Triclinic NaAlP2Se4S2 from first principles

This crystal was built from NaAlP2Se6 (C2; itself a constructed crystal) by replacing 33.3% of the Se by S in an ordered pattern.

Method
VASP relaxed the cell in HSE06+D3, with PBE PAW potentials (Na_pv, Al, P, S, Se), a 370 eV cutoff, Gaussian smearing of 0.02 eV, 25% exact exchange screened at 0.2 1/Å, and energies, forces and stresses corrected to twice the k-points along each axis by r2SCAN's change. A copy was also relaxed with r2SCAN+D3(BJ) (our DFT code).

Computing times, on virtual CPUs of a shared AMD EPYC server
Method | k-points | One run
HSE06+D3 (VASP) | 2×2×2 | not given
r2SCAN+D3(BJ) (our DFT code) | 4×4×4 | 1.8 min on 1 CPU
r2SCAN+D3(BJ)-ATM (our DFT code) | 4×4×4 | 58 s on 1 CPU
One run is the wall time to compute the 10-atom cell from scratch, at fixed geometry with those k-points, plus any analysis of its bands, orbitals and charges, which differs between methods. Semilocal runs correct the energies, forces and stresses of HSE06+D3 (VASP) for a coarse k-mesh, and a single run's time leaves them out.

The formation energy's elemental references include orthorhombic P and the S8 molecule. HSE06+D3 (VASP): In tests on layered crystals, this functional mostly had a layer's own lattice within 1%, but put the layers 2 to 3% too far apart. The HSE06+D3 k-mesh is coarse, which can put its gap about 0.1 eV off.

Properties
Band gap (eV): HSE06+D3 gives 3.14, r2SCAN+D3(BJ) gives 2.54
Formation energy (eV/atom): r2SCAN+D3(BJ) gives −0.669
Volume per atom (Å³): HSE06+D3 gives 23.52, r2SCAN+D3(BJ) gives 23.08

In HSE06+D3 the gap is indirect. rVV10 in our DFT code disagrees on the band gap, giving 1.74 eV.

Stability
At 0 K, HSE06+D3 finds no imaginary vibration at the zone centre. Its HSE06+D3 energy of mixing from NaAlP2Se6 and NaAlP2S6 in the C2 structure is +6 meV/atom.

Structure
The crystal is triclinic (P1). Its primitive cell in POSCAR format:
NaAlP2Se4S2
1.0
3.1714 -5.4513 -0.0198
3.1312 5.4282 0.0456
-1.9978 0.0461 6.8519
Na Al P Se S
1 1 2 4 2
Direct
0.0044 0.0026 0.9993
0.3352 0.6677 0.0004
0.7099 0.3723 0.1602
0.607 0.2878 0.8399
0.6946 0.7105 0.2546
0.5323 0.9042 0.7479
0.0972 0.4553 0.2483
0.938 0.5621 0.7508
0.2984 0.3142 0.7666
0.4464 0.0599 0.2321